Relaxed surfaces of CuPt2In2SbHf3 (I-4m2)

Miller indices refer to the conventional cell with roughly a = 4.5 Å, c = 18.9 Å. A slab's termination, or an adsorbate's site, needn't be the most stable one. Unless it was free, the lattice is the bulk crystal's, which may come from another functional.

A (103) slab (3 Cu, 9 Hf, 6 In, 6 Pt and 3 Sb atoms), relaxed in r2SCAN with the first 9 atoms held:
27
Lattice="4.4486 0 0 -2.2243 11.5717 0 0 0 24.1436" pbc="T T F"
Hf 2.224 11.552 11.134
Hf 2.224 3.862 11.151
Hf 0 7.743 11.168
Pt 2.224 1.304 12.068
Pt 0 5.137 12.052
Cu 2.224 9.006 12.06
In 0 10.236 12.928
Sb 0 2.579 12.969
In 2.224 6.494 13.009
Hf 2.225 6.48 7.596
Hf 0.001 2.535 7.681
Hf 0 10.266 7.712
Pt 2.225 3.866 8.327
Pt 0 7.724 8.328
Cu 2.225 11.554 8.361
In 2.225 1.224 9.321
Sb 0 5.163 9.324
In 2.225 9.042 9.419
Hf -0.001 5.178 14.807
Hf 2.225 9.044 14.832
Hf 2.225 1.265 14.86
Pt 0 2.583 15.629
Cu 2.224 6.471 15.652
Pt 0.001 10.302 15.704
In 2.224 3.974 16.427
In 0 7.66 16.353
Sb 0 0.023 16.604

A (001) slab (4 Cu, 12 Hf, 8 In, 8 Pt and 4 Sb atoms), relaxed in r2SCAN:
36
Lattice="6.2913 0 0 0 6.2913 0 0 0 33.9078" pbc="T T F"
Cu 0 0 7.772
In 1.629 1.629 8.867
In 4.663 4.663 8.867
Hf 4.65 1.641 9.101
Hf 1.641 4.65 9.101
Pt 3.146 0 10.68
Pt 0 3.146 10.68
Hf 1.571 1.571 12.218
Sb 4.718 1.574 12.237
Sb 1.574 4.718 12.237
Hf 4.72 4.72 12.218
Pt 0 0 13.786
Pt 3.146 3.146 13.784
In 1.573 1.573 15.448
Hf 4.719 1.573 15.411
Hf 1.573 4.719 15.411
In 4.718 4.718 15.448
Cu 3.146 0 16.954
Cu 0 3.146 16.954
Hf 1.573 1.573 18.497
In 4.719 1.572 18.46
In 1.572 4.719 18.46
Hf 4.718 4.718 18.497
Pt 0 0 20.124
Pt 3.146 3.146 20.122
Sb 1.572 1.572 21.671
Hf 4.717 1.575 21.69
Hf 1.575 4.717 21.69
Sb 4.719 4.719 21.671
Pt 3.146 0 23.227
Pt 0 3.146 23.227
Hf 1.504 1.504 24.807
Hf 4.787 4.787 24.807
In 4.774 1.517 25.04
In 1.517 4.774 25.04
Cu 3.146 3.146 26.136

A (101) slab (3 Cu, 9 Hf, 6 In, 6 Pt and 3 Sb atoms), relaxed in r2SCAN with the first 9 atoms held:
27
Lattice="4.4486 0 0 -2.2243 9.7121 0 0 0 27.2533" pbc="T T F"
Hf 2.224 3.582 11.83
Pt 0 5.102 12.188
In 2.224 6.718 12.568
Hf 2.224 9.689 13.267
Pt 2.224 1.553 13.638
Sb 0 3.073 13.996
Hf 0 6.169 14.724
Cu 2.224 7.674 15.078
In 0 9.14 15.423
Hf 2.224 4.634 7.534
Pt 0 5.987 8.021
In 2.224 7.609 8.25
Hf 0 1.011 9.001
Pt 2.224 2.516 9.206
Sb 0 4.001 9.709
Hf 0 7.183 10.416
Cu 2.224 8.715 10.742
In 2.224 0.465 11.096
Hf 2.224 2.523 16.232
Pt 0 4.068 16.487
In 2.224 5.684 16.822
Hf 2.224 8.778 17.637
Pt 2.224 0.515 17.968
Sb 0 2.093 18.577
Hf 0 4.994 18.924
Cu 2.224 6.557 19.25
In 0 7.928 19.544

A (102) slab (6 Cu, 18 Hf, 12 In, 12 Pt and 6 Sb atoms), relaxed in r2SCAN with the first 24 atoms held:
54
Lattice="4.4486 0 0 0 20.8966 0 0 0 27.7167" pbc="T T F"
Hf 2.224 2.383 11.525
Cu 2.224 7.607 11.525
Sb 2.224 12.831 11.525
Pt 0 3.796 12.19
In 0 8.969 12.166
Hf 0 19.455 12.184
Pt 2.224 0.023 12.873
In 2.224 5.298 12.897
Hf 2.224 15.709 12.879
Sb 0 1.436 13.538
Hf 0 11.884 13.538
Cu 0 17.108 13.538
Hf 2.224 8.059 14.196
Pt 2.224 13.297 14.203
In 2.224 18.47 14.179
Hf 0 4.314 14.892
Pt 0 9.524 14.886
In 0 14.799 14.91
Hf 2.224 0.489 15.55
Cu 2.224 5.713 15.55
Sb 2.224 10.937 15.55
Pt 0 1.902 16.215
In 0 7.075 16.191
Hf 0 17.56 16.209
Hf 2.224 4.267 7.547
Hf 0 0.4 8.303
Pt 0 5.495 8.293
Pt 2.224 1.831 8.741
In 2.224 7.033 8.862
Hf 2.224 17.564 9.034
Sb 0 3.207 9.534
Cu 0 18.939 9.456
Hf 0 13.832 9.579
Pt 2.224 15.179 10.095
In 2.224 20.33 10.185
Hf 2.224 9.98 10.275
Pt 0 11.401 10.76
Hf 0 6.187 10.881
In 0 16.668 10.935
Pt 2.224 19.017 16.842
In 2.224 3.391 16.857
Hf 2.224 13.796 16.918
Cu 0 15.206 17.526
Hf 0 9.911 17.656
Sb 0 20.389 17.742
In 2.224 16.549 18.002
Pt 2.224 11.348 18.178
Hf 2.224 6.148 18.279
In 0 12.869 18.71
Hf 0 2.225 18.776
Pt 0 7.522 18.911
Cu 2.224 3.678 19.429
Sb 2.224 8.978 19.579
In 0 4.949 19.975

A (110) slab (8 Cu, 24 Hf, 16 In, 16 Pt and 8 Sb atoms), relaxed in r2SCAN:
72
Lattice="6.2913 0 0 0 18.9078 0 0 0 27.5826" pbc="T T F"
Cu 3.146 9.454 7.659
Pt 5.974 6.128 7.823
Pt 0.318 12.779 7.823
In 1.477 7.898 8.848
In 4.815 11.01 8.848
Sb 4.387 4.295 8.896
Sb 1.905 14.613 8.896
In 1.75 1.629 9.028
In 4.541 17.279 9.028
Hf 1.42 4.722 9.116
Hf 4.871 14.186 9.116
Hf 4.653 7.886 9.188
Hf 1.639 11.022 9.188
Hf 5.02 1.259 9.258
Hf 1.271 17.649 9.258
Pt 3.057 6.257 10.628
Cu 0 9.454 10.609
Pt 3.235 12.65 10.628
Cu 3.146 0 10.721
Pt 6.267 3.13 10.716
Pt 0.024 15.778 10.716
Hf 1.554 7.889 12.143
Hf 4.737 11.019 12.143
Hf 1.537 1.52 12.247
Hf 4.666 4.718 12.169
In 4.699 7.935 12.204
In 1.592 10.973 12.204
Hf 1.625 14.19 12.169
Hf 4.754 17.388 12.247
In 4.683 1.498 12.312
Sb 1.527 4.709 12.253
Sb 4.765 14.199 12.253
In 1.608 17.41 12.312
Cu 3.146 9.454 13.721
Pt 3.106 3.167 13.815
Pt 6.252 6.287 13.767
Pt 0.04 12.621 13.767
Pt 3.185 15.741 13.815
Cu 0 0 13.862
Sb 4.672 4.745 15.33
Hf 4.683 7.934 15.336
In 1.538 7.956 15.271
Hf 1.608 10.974 15.336
In 4.754 10.952 15.271
Sb 1.619 14.163 15.33
In 1.554 1.519 15.378
Hf 4.7 1.565 15.44
Hf 1.52 4.736 15.413
Hf 4.771 14.172 15.413
Hf 1.591 17.342 15.44
In 4.738 17.389 15.378
Pt 3.122 6.324 16.867
Cu 0 9.454 16.862
Pt 3.17 12.584 16.867
Cu 3.146 0 16.974
Pt 6.202 3.196 16.954
Pt 0.089 15.711 16.954
Hf 1.874 8.195 18.325
Hf 4.417 10.713 18.325
Hf 1.507 1.568 18.395
Hf 4.784 17.34 18.395
Hf 4.566 4.732 18.467
Hf 1.725 14.176 18.467
In 4.896 7.825 18.555
In 1.396 11.082 18.555
In 4.622 1.556 18.734
Sb 1.241 5.159 18.687
Sb 5.05 13.748 18.687
In 1.669 17.352 18.734
Pt 2.828 3.325 19.759
Pt 3.463 15.582 19.759
Cu 0 0 19.923

A (100) slab (5 Cu, 15 Hf, 10 In, 10 Pt and 5 Sb atoms), relaxed in r2SCAN:
45
Lattice="4.4486 0 0 0 18.9078 0 0 0 23.8972" pbc="T T F"
Sb 2.224 14.274 7.244
In 2.224 8.01 7.423
Hf 2.224 4.893 7.476
In 2.224 1.271 7.585
Pt 0 12.6 7.595
Hf 2.224 17.213 7.569
Cu 0 18.761 7.6
Pt 0 6.286 7.659
Hf 2.224 11.115 7.689
Pt 2.224 3.182 9.637
Hf 0 1.559 9.683
Sb 0 4.701 9.74
Hf 0 7.913 9.743
Hf 0 14.188 9.662
Pt 2.224 15.744 9.744
Cu 2.224 9.489 9.758
In 0 10.96 9.775
In 0 17.382 9.791
Cu 0 0.045 11.949
In 2.224 1.534 11.949
Hf 2.224 4.714 11.949
Pt 0 6.28 11.949
In 2.224 7.95 11.949
Hf 2.224 11.061 11.949
Pt 0 12.641 11.949
Sb 2.224 14.194 11.949
Hf 2.224 17.38 11.949
Cu 2.224 9.489 14.139
In 0 10.96 14.122
In 0 17.382 14.106
Hf 0 1.559 14.214
Sb 0 4.701 14.157
Hf 0 7.913 14.154
Hf 0 14.188 14.235
Pt 2.224 15.744 14.153
Pt 2.224 3.182 14.26
Pt 0 6.286 16.238
Hf 2.224 11.115 16.208
In 2.224 1.271 16.312
Pt 0 12.6 16.302
Hf 2.224 17.213 16.329
Cu 0 18.761 16.297
Hf 2.224 4.893 16.421
In 2.224 8.01 16.475
Sb 2.224 14.274 16.653

A (116) slab (5 Cu, 15 Hf, 10 In, 10 Pt and 5 Sb atoms), relaxed in r2SCAN:
45
Lattice="6.2913 0 0 0 13.3579 0 0 0 24.0046" pbc="T T F"
Sb 4.611 6.651 7.31
In 4.829 2.156 7.488
Hf 1.554 2.162 7.616
Hf 1.565 6.719 7.592
Pt 0.015 8.878 7.635
In 4.735 11.183 7.56
Pt 0.09 4.464 7.666
Hf 1.499 11.109 7.686
Cu 0.055 13.329 7.684
Hf 4.732 4.518 9.722
Hf 4.704 8.873 9.738
Pt 3.138 2.246 9.768
Sb 1.606 4.466 9.799
Pt 3.115 6.691 9.766
Cu 3.126 11.119 9.774
In 1.603 13.297 9.78
Hf 4.723 13.34 9.761
In 1.564 8.954 9.869
In 4.693 11.075 11.941
Pt 6.287 0.012 12.033
Hf 1.576 2.234 12.002
Sb 4.729 2.234 12.002
Pt 6.287 4.457 11.972
Hf 1.535 6.709 12.019
Cu 6.258 8.913 12.002
Hf 1.535 11.117 11.986
In 4.693 6.751 12.063
In 1.564 8.872 14.135
Sb 1.606 0.002 14.205
Pt 3.138 2.222 14.237
In 1.603 4.529 14.224
Hf 4.723 4.487 14.243
Cu 3.126 6.707 14.231
Pt 3.115 11.136 14.239
Hf 4.704 8.954 14.267
Hf 4.732 13.309 14.283
Pt 0.09 0.005 16.338
Cu 0.055 4.497 16.32
Hf 1.499 6.718 16.318
Hf 1.554 2.307 16.388
In 4.735 6.643 16.444
Pt 0.015 8.949 16.37
Hf 1.565 11.107 16.413
In 4.829 2.313 16.517
Sb 4.611 11.176 16.695
